Relaxed point defects in YPdBi (F-43m)

Each is one defect in a periodic cell, named by the atoms that it adds and removes. Nearby atoms may have rearranged, and its site needn't be the most stable one. Unless it was free, the lattice is the bulk crystal's, which may come from another functional.

Pd in place of one Bi atom (Bi35Pd37Y36, charge -4, atomic moments summing to 0.7 μB), relaxed in r2SCAN:
108
Lattice="0 -6.6868 13.3736 13.3736 0 6.6868 -6.6868 13.3736 0" pbc="T T T"
Pd 1.594 1.621 1.604
Pd -1.649 5.029 1.671
Bi -0.012 -0.014 3.324
Y 3.346 0.292 3.341
Pd 3.34 3.344 3.34
Y -3.328 6.706 3.34
Y -0.004 10.026 3.339
Bi -3.353 10.095 3.348
Y 0.231 3.341 3.353
Y 3.353 6.406 3.354
Bi -0.019 6.7 3.356
Bi 0.007 13.351 3.351
Pd 1.675 -1.628 5.023
Pd -1.639 1.678 5.02
Pd 5.016 8.322 5.01
Pd -1.695 8.391 5.028
Pd 1.685 11.675 5.014
Pd 5.109 1.608 5.107
Pd 1.602 5.065 5.085
Y 3.351 3.356 6.454
Bi -0.004 -3.335 6.688
Y 0.015 0.027 6.683
Bi 3.353 -0.007 6.703
Y 6.722 -0.023 6.719
Bi 10.027 -0.021 6.68
Bi 6.71 3.335 6.702
Y -3.318 3.358 6.686
Bi -0.018 3.356 6.716
Y 10.041 3.358 6.686
Bi -3.361 6.699 6.696
Y -0.021 6.71 6.713
Bi 3.326 6.689 6.706
Y 6.675 6.676 6.67
Bi 10.026 6.682 6.688
Bi -0.009 10.026 6.7
Y 3.348 10.002 6.676
Bi 6.674 10.007 6.675
Y -3.352 10.056 6.706
Pd 1.68 1.678 8.342
Pd 5.027 5.027 8.342
Pd 5.01 11.681 8.347
Pd 5.019 -1.678 8.392
Pd 8.392 1.679 8.375
Pd -1.686 5.042 8.384
Pd -5.025 8.378 8.373
Pd 1.661 8.371 8.384
Pd 8.359 8.37 8.359
Y -0.012 -3.329 10.049
Bi 0.001 -0.001 10.029
Y 3.339 0.008 10.042
Bi 6.699 0.003 10.029
Y 10.064 0.009 10.036
Bi -3.348 3.336 10.03
Y 0.006 3.346 10.027
Bi 3.345 3.344 9.971
Bi 10.089 3.347 10.03
Y 6.709 3.362 10.02
Y 3.349 6.686 10.027
Bi 6.686 6.689 10.024
Bi 3.344 10.019 10.03
Y 6.696 10.046 10.036
Bi 3.331 -3.347 10.09
Y 6.688 -3.34 10.063
Y -3.351 6.701 10.057
Bi -0.006 6.692 10.051
Pd 1.667 -1.665 11.732
Pd 8.382 -1.65 11.698
Pd -1.662 1.675 11.711
Pd 5.026 1.699 11.681
Pd -5.031 4.997 11.689
Pd 1.672 5.012 11.705
Pd 8.372 5.033 11.698
Pd -1.674 8.357 11.737
Pd 5.023 8.365 11.713
Bi -0.022 -3.364 13.36
Bi 6.706 -3.337 13.358
Y 10.024 -3.338 13.384
Y 0.014 -0.011 13.391
Bi 3.351 0.004 13.359
Y 6.714 0.028 13.355
Bi 10.047 0.012 13.372
Bi -0.004 3.338 13.381
Y 3.341 3.331 13.367
Bi 6.691 3.35 13.359
Y -3.34 3.353 13.381
Bi -3.373 6.669 13.363
Y -0.013 6.701 13.39
Bi 3.33 6.683 13.367
Y 6.686 6.694 13.377
Y 3.351 -3.357 13.618
Pd 8.331 -5.017 15.05
Pd 5.089 -1.62 14.974
Pd 1.669 1.647 15.04
Pd 8.376 1.691 15.034
Pd -1.674 5.05 15.046
Pd 5.006 5.011 15.036
Pd 11.702 -1.663 15.051
Bi 9.969 -3.353 16.706
Y 6.461 -3.337 16.721
Bi 6.704 0 16.699
Y 10.028 0.004 16.723
Bi 3.341 3.265 16.705
Y 6.67 3.326 16.712
Y 3.326 6.673 16.705
Bi 6.67 6.672 16.704
Pd 11.675 -5.02 18.364
Pd 8.345 -1.662 18.392
Y 6.652 6.664 20.026
